Relaxed structures from a DFT study of these cases:
- a 2-atom Sb cluster on bare tetragonal W2N(001), of the β-Mo2N type
- a single Sb adatom on bare tetragonal W2N(001), of the β-Mo2N type
- a 3-atom Sb cluster on bare tetragonal W2N(001), of the β-Mo2N type
- a 4-atom Sb cluster on bare tetragonal W2N(001), of the β-Mo2N type
- a 5-atom Sb cluster on bare tetragonal W2N(001), of the β-Mo2N type
- a 6-atom Sb cluster on bare tetragonal W2N(001), of the β-Mo2N type

They can include metastable forms and reference structures, such as a clean host or a free molecule. Learned potentials proposed many of the starting structures, and made any amorphous part.

A slab (N32Sb6W64), relaxed in PBEsol with the first 48 atoms held:
102
Lattice="12.1025 0 0 0 12.1025 0 0 0 24.8" pbc="T T F"
W 3.026 0 2
W 9.077 0 2
W 0 3.026 2
W 6.051 3.026 2
W 3.026 6.051 2
W 9.077 6.051 2
W 0 9.077 2
W 6.051 9.077 2
N 4.538 1.513 2.143
N 10.59 1.513 2.143
N 1.513 4.538 2.143
N 7.564 4.538 2.143
N 4.538 7.564 2.143
N 10.59 7.564 2.143
N 1.513 10.59 2.143
N 7.564 10.59 2.143
W 0 0 2.286
W 6.051 0 2.286
W 3.026 3.026 2.286
W 9.077 3.026 2.286
W 0 6.051 2.286
W 6.051 6.051 2.286
W 3.026 9.077 2.286
W 9.077 9.077 2.286
W 1.513 1.513 3.96
W 7.564 1.513 3.96
W 4.538 4.538 3.96
W 10.59 4.538 3.96
W 1.513 7.564 3.96
W 7.564 7.564 3.96
W 4.538 10.59 3.96
W 10.59 10.59 3.96
N 3.026 0 4.103
N 9.077 0 4.103
N 0 3.026 4.103
N 6.051 3.026 4.103
N 3.026 6.051 4.103
N 9.077 6.051 4.103
N 0 9.077 4.103
N 6.051 9.077 4.103
W 4.538 1.513 4.246
W 10.59 1.513 4.246
W 1.513 4.538 4.246
W 7.564 4.538 4.246
W 4.538 7.564 4.246
W 10.59 7.564 4.246
W 1.513 10.59 4.246
W 7.564 10.59 4.246
W 0 0 5.939
N 1.502 1.502 6.077
N 7.557 1.52 6.057
W 9.063 3.04 6.063
N 4.53 4.53 6.076
N 10.582 4.545 6.057
W 6.051 6.051 6.131
N 1.52 7.557 6.057
N 7.572 7.572 6.076
W 3.04 9.063 6.063
N 4.545 10.582 6.057
N 10.601 10.601 6.077
W 6.051 0 6.173
W 3.016 3.015 6.164
W 0 6.051 6.173
W 9.087 9.087 6.164
W 3.092 0.063 6.277
W 6.058 3.023 6.324
W 0.063 3.092 6.277
W 9.079 6.045 6.324
W 3.023 6.058 6.324
W 12.039 9.01 6.277
W 6.045 9.079 6.324
W 9.01 12.04 6.277
W 10.608 1.494 7.93
W 7.555 4.548 7.949
W 4.548 7.555 7.949
W 1.494 10.608 7.93
N 0 0 7.976
W 4.527 1.492 8.031
W 1.492 4.526 8.031
W 10.611 7.576 8.03
W 7.576 10.61 8.03
W 7.638 1.43 8.095
W 1.622 1.622 8.121
W 10.673 4.464 8.095
W 4.591 4.591 8.066
W 7.512 7.511 8.065
W 1.43 7.638 8.095
W 10.481 10.481 8.12
W 4.464 10.673 8.095
N 9.011 3.092 8.176
N 3.092 9.011 8.176
N 6.051 0 8.323
N 3.125 3.125 8.33
N 0 6.051 8.323
N 8.978 8.978 8.329
N 6.051 6.051 8.397
Sb 9.235 0.063 10.004
Sb 12.039 2.867 10.004
Sb 0.063 9.235 10.004
Sb 2.867 12.039 10.004
Sb 11.132 0.97 12.092
Sb 0.97 11.132 12.092

A slab (N32Sb6W64), relaxed in r2SCAN+rVV10 with the first 48 atoms held:
102
Lattice="12.1025 0 0 0 12.1025 0 0 0 24.8" pbc="T T F"
W 3.026 0 2
W 9.077 0 2
W 0 3.026 2
W 6.051 3.026 2
W 3.026 6.051 2
W 9.077 6.051 2
W 0 9.077 2
W 6.051 9.077 2
N 4.538 1.513 2.143
N 10.59 1.513 2.143
N 1.513 4.538 2.143
N 7.564 4.538 2.143
N 4.538 7.564 2.143
N 10.59 7.564 2.143
N 1.513 10.59 2.143
N 7.564 10.59 2.143
W 0 0 2.286
W 6.051 0 2.286
W 3.026 3.026 2.286
W 9.077 3.026 2.286
W 0 6.051 2.286
W 6.051 6.051 2.286
W 3.026 9.077 2.286
W 9.077 9.077 2.286
W 1.513 1.513 3.96
W 7.564 1.513 3.96
W 4.538 4.538 3.96
W 10.59 4.538 3.96
W 1.513 7.564 3.96
W 7.564 7.564 3.96
W 4.538 10.59 3.96
W 10.59 10.59 3.96
N 3.026 0 4.103
N 9.077 0 4.103
N 0 3.026 4.103
N 6.051 3.026 4.103
N 3.026 6.051 4.103
N 9.077 6.051 4.103
N 0 9.077 4.103
N 6.051 9.077 4.103
W 4.538 1.513 4.246
W 10.59 1.513 4.246
W 1.513 4.538 4.246
W 7.564 4.538 4.246
W 4.538 7.564 4.246
W 10.59 7.564 4.246
W 1.513 10.59 4.246
W 7.564 10.59 4.246
W 3 3.009 5.952
W 9.102 3.044 5.952
W 3.026 9.082 6.037
W 9.077 9.072 6.034
N 1.514 1.529 6.058
N 7.577 1.527 6.104
N 4.526 4.525 6.104
N 10.589 4.523 6.058
W 12.08 6.069 6.137
N 1.509 7.567 6.065
N 7.564 7.574 6.069
N 4.538 10.581 6.069
N 10.594 10.587 6.065
W 0.022 12.086 6.137
W 6.051 6.07 6.163
W 6.051 12.084 6.162
W 0 3.025 6.31
W 6.052 3.026 6.325
W 3.052 6.054 6.314
W 9.129 6.087 6.293
W 0.001 9.077 6.298
W 6.051 9.076 6.333
W 2.975 12.068 6.293
W 9.052 12.1 6.314
W 10.512 1.491 7.968
W 4.464 1.617 8.032
N 2.942 3.038 8.018
N 9.161 3.013 8.018
W 7.638 4.433 8.032
W 1.589 4.561 7.968
W 4.435 7.552 8.007
W 10.52 7.593 8.005
W 1.581 10.56 8.004
W 7.668 10.601 8.006
W 1.447 1.346 8.093
W 10.656 4.703 8.093
W 7.574 7.408 8.105
W 1.523 7.464 8.092
W 4.526 10.743 8.105
W 10.579 10.689 8.092
W 7.47 1.389 8.172
W 4.63 4.66 8.173
N 3.032 9.082 8.173
N 9.069 9.071 8.17
N 0.016 6.114 8.316
N 6.055 6.09 8.341
N 12.086 12.039 8.317
N 6.045 12.061 8.34
Sb 3.009 0.051 10.041
Sb 9.096 6.006 10.041
Sb 9.126 0.042 10.077
Sb 2.974 6.008 10.077
Sb 4.648 3.007 10.535
Sb 7.447 3.041 10.532

A slab (N32Sb6W64), relaxed in RPBE with the first 48 atoms held:
102
Lattice="12.1025 0 0 0 12.1025 0 0 0 24.8" pbc="T T F"
W 3.026 0 2
W 9.077 0 2
W 0 3.026 2
W 6.051 3.026 2
W 3.026 6.051 2
W 9.077 6.051 2
W 0 9.077 2
W 6.051 9.077 2
N 4.538 1.513 2.143
N 10.59 1.513 2.143
N 1.513 4.538 2.143
N 7.564 4.538 2.143
N 4.538 7.564 2.143
N 10.59 7.564 2.143
N 1.513 10.59 2.143
N 7.564 10.59 2.143
W 0 0 2.286
W 6.051 0 2.286
W 3.026 3.026 2.286
W 9.077 3.026 2.286
W 0 6.051 2.286
W 6.051 6.051 2.286
W 3.026 9.077 2.286
W 9.077 9.077 2.286
W 1.513 1.513 3.96
W 7.564 1.513 3.96
W 4.538 4.538 3.96
W 10.59 4.538 3.96
W 1.513 7.564 3.96
W 7.564 7.564 3.96
W 4.538 10.59 3.96
W 10.59 10.59 3.96
N 3.026 0 4.103
N 9.077 0 4.103
N 0 3.026 4.103
N 6.051 3.026 4.103
N 3.026 6.051 4.103
N 9.077 6.051 4.103
N 0 9.077 4.103
N 6.051 9.077 4.103
W 4.538 1.513 4.246
W 10.59 1.513 4.246
W 1.513 4.538 4.246
W 7.564 4.538 4.246
W 4.538 7.564 4.246
W 10.59 7.564 4.246
W 1.513 10.59 4.246
W 7.564 10.59 4.246
N 1.505 1.515 6.102
W 2.999 3.006 6.059
W 9.103 3.046 6.059
N 10.597 4.536 6.102
N 1.512 7.566 6.114
N 7.557 7.566 6.123
N 4.545 10.588 6.123
N 10.591 10.587 6.114
N 7.575 1.525 6.152
N 4.527 4.526 6.152
W 6.053 6.058 6.245
W 12.087 6.067 6.205
W 3.027 9.077 6.152
W 9.075 9.076 6.151
W 0.016 12.087 6.205
W 6.05 12.095 6.245
W 9.059 0.002 6.381
W 0 3.025 6.364
W 6.051 3.025 6.38
W 3.044 6.049 6.381
W 9.115 6.079 6.355
W -0.001 9.077 6.361
W 6.051 9.076 6.396
W 2.988 12.074 6.355
W 10.532 1.479 8.076
W 4.484 1.604 8.147
W 7.62 4.447 8.146
W 1.571 4.572 8.076
W 4.454 7.546 8.119
W 10.539 7.581 8.107
W 1.563 10.573 8.108
W 7.647 10.607 8.119
W 1.472 1.37 8.178
N 2.944 3.045 8.153
N 9.159 3.006 8.153
W 10.632 4.681 8.178
W 7.6 7.435 8.199
W 1.544 7.486 8.185
W 4.502 10.718 8.199
W 10.559 10.668 8.185
W 7.49 1.418 8.264
W 4.612 4.633 8.264
N 3.031 9.085 8.337
N 9.071 9.069 8.336
N 0.012 6.108 8.416
N 6.062 6.09 8.446
N 12.091 12.047 8.416
N 6.041 12.063 8.446
Sb 9.122 0.036 10.245
Sb 3.011 0.072 10.214
Sb 2.979 6.016 10.246
Sb 9.091 5.975 10.214
Sb 4.632 3.014 10.713
Sb 7.474 3.036 10.715

A slab (N32Sb6W64, net moment 0.5 μB), relaxed in r2SCAN+rVV10 with the first 48 atoms held:
102
Lattice="12.1025 0 0 0 12.1025 0 0 0 24.8" pbc="T T F"
W 3.026 0 2
W 9.077 0 2
W 0 3.026 2
W 6.051 3.026 2
W 3.026 6.051 2
W 9.077 6.051 2
W 0 9.077 2
W 6.051 9.077 2
N 4.538 1.513 2.143
N 10.59 1.513 2.143
N 1.513 4.538 2.143
N 7.564 4.538 2.143
N 4.538 7.564 2.143
N 10.59 7.564 2.143
N 1.513 10.59 2.143
N 7.564 10.59 2.143
W 0 0 2.286
W 6.051 0 2.286
W 3.026 3.026 2.286
W 9.077 3.026 2.286
W 0 6.051 2.286
W 6.051 6.051 2.286
W 3.026 9.077 2.286
W 9.077 9.077 2.286
W 1.513 1.513 3.96
W 7.564 1.513 3.96
W 4.538 4.538 3.96
W 10.59 4.538 3.96
W 1.513 7.564 3.96
W 7.564 7.564 3.96
W 4.538 10.59 3.96
W 10.59 10.59 3.96
N 3.026 0 4.103
N 9.077 0 4.103
N 0 3.026 4.103
N 6.051 3.026 4.103
N 3.026 6.051 4.103
N 9.077 6.051 4.103
N 0 9.077 4.103
N 6.051 9.077 4.103
W 4.538 1.513 4.246
W 10.59 1.513 4.246
W 1.513 4.538 4.246
W 7.564 4.538 4.246
W 4.538 7.564 4.246
W 10.59 7.564 4.246
W 1.513 10.59 4.246
W 7.564 10.59 4.246
W 0 0 5.916
W 9.063 3.039 6.032
W 3.039 9.063 6.031
N 1.496 1.496 6.091
N 7.558 1.526 6.06
N 4.527 4.527 6.085
N 10.576 4.545 6.06
W 6.051 6.051 6.139
N 1.526 7.558 6.06
N 7.576 7.576 6.085
N 4.545 10.576 6.06
N 10.607 10.607 6.091
W 6.051 0 6.18
W 3.011 3.011 6.178
W 0 6.051 6.18
W 9.092 9.092 6.177
W 3.106 0.074 6.295
W 6.056 3.023 6.345
W 0.074 3.106 6.295
W 9.079 6.047 6.345
W 3.023 6.056 6.345
W 12.028 8.996 6.294
W 6.047 9.079 6.345
W 8.996 12.028 6.294
W 10.607 1.496 7.925
W 7.558 4.544 7.95
W 4.544 7.558 7.95
W 1.496 10.607 7.925
N 0 0 7.959
W 4.522 1.491 8.041
W 1.491 4.522 8.041
W 10.611 7.58 8.041
W 7.58 10.611 8.041
W 7.638 1.412 8.106
W 1.636 1.636 8.14
N 9.013 3.09 8.146
W 10.69 4.465 8.106
W 4.598 4.598 8.081
W 7.504 7.505 8.081
W 1.412 7.638 8.106
N 3.09 9.013 8.146
W 10.467 10.467 8.14
W 4.465 10.69 8.106
N 6.051 0 8.348
N 0 6.051 8.348
N 3.143 3.143 8.361
N 6.051 6.051 8.429
N 8.96 8.96 8.361
Sb 9.244 0.075 10.03
Sb 12.027 2.858 10.031
Sb 0.075 9.244 10.03
Sb 2.858 12.027 10.031
Sb 11.126 0.977 12.129
Sb 0.977 11.126 12.129

A slab (N32Sb6W64), relaxed in RPBE with the first 48 atoms held:
102
Lattice="12.1025 0 0 0 12.1025 0 0 0 24.8" pbc="T T F"
W 3.026 0 2
W 9.077 0 2
W 0 3.026 2
W 6.051 3.026 2
W 3.026 6.051 2
W 9.077 6.051 2
W 0 9.077 2
W 6.051 9.077 2
N 4.538 1.513 2.143
N 10.59 1.513 2.143
N 1.513 4.538 2.143
N 7.564 4.538 2.143
N 4.538 7.564 2.143
N 10.59 7.564 2.143
N 1.513 10.59 2.143
N 7.564 10.59 2.143
W 0 0 2.286
W 6.051 0 2.286
W 3.026 3.026 2.286
W 9.077 3.026 2.286
W 0 6.051 2.286
W 6.051 6.051 2.286
W 3.026 9.077 2.286
W 9.077 9.077 2.286
W 1.513 1.513 3.96
W 7.564 1.513 3.96
W 4.538 4.538 3.96
W 10.59 4.538 3.96
W 1.513 7.564 3.96
W 7.564 7.564 3.96
W 4.538 10.59 3.96
W 10.59 10.59 3.96
N 3.026 0 4.103
N 9.077 0 4.103
N 0 3.026 4.103
N 6.051 3.026 4.103
N 3.026 6.051 4.103
N 9.077 6.051 4.103
N 0 9.077 4.103
N 6.051 9.077 4.103
W 4.538 1.513 4.246
W 10.59 1.513 4.246
W 1.513 4.538 4.246
W 7.564 4.538 4.246
W 4.538 7.564 4.246
W 10.59 7.564 4.246
W 1.513 10.59 4.246
W 7.564 10.59 4.246
W 0 0 6.013
N 1.502 1.502 6.143
N 7.556 1.52 6.114
W 9.071 3.031 6.144
N 4.531 4.531 6.141
N 10.583 4.547 6.114
N 1.52 7.556 6.114
N 7.572 7.572 6.14
W 3.031 9.071 6.144
N 4.547 10.583 6.114
N 10.6 10.6 6.143
W 3.015 3.015 6.247
W 6.051 6.051 6.203
W 9.087 9.087 6.247
W 6.051 0 6.25
W 0 6.051 6.25
W 3.091 0.059 6.358
W 6.059 3.026 6.409
W 0.059 3.091 6.358
W 9.076 6.044 6.409
W 3.026 6.059 6.409
W 12.044 9.012 6.358
W 6.044 9.076 6.409
W 9.012 12.044 6.358
N 0 0 8.09
W 4.525 1.493 8.138
W 10.607 1.495 8.065
W 1.493 4.525 8.138
W 7.552 4.551 8.058
W 4.551 7.552 8.058
W 10.61 7.577 8.137
W 1.495 10.607 8.065
W 7.577 10.61 8.137
W 7.642 1.429 8.198
W 1.617 1.617 8.236
W 10.674 4.461 8.198
W 4.592 4.592 8.171
W 7.511 7.51 8.171
W 1.429 7.642 8.198
W 10.485 10.485 8.236
W 4.461 10.674 8.198
N 9.006 3.097 8.31
N 3.097 9.006 8.31
N 6.051 0 8.454
N 3.129 3.129 8.473
N 0 6.051 8.454
N 8.974 8.973 8.473
N 6.051 6.051 8.572
Sb 9.218 0.063 10.199
Sb 12.04 2.885 10.199
Sb 0.063 9.218 10.199
Sb 2.885 12.04 10.199
Sb 11.117 0.985 12.367
Sb 0.985 11.117 12.367
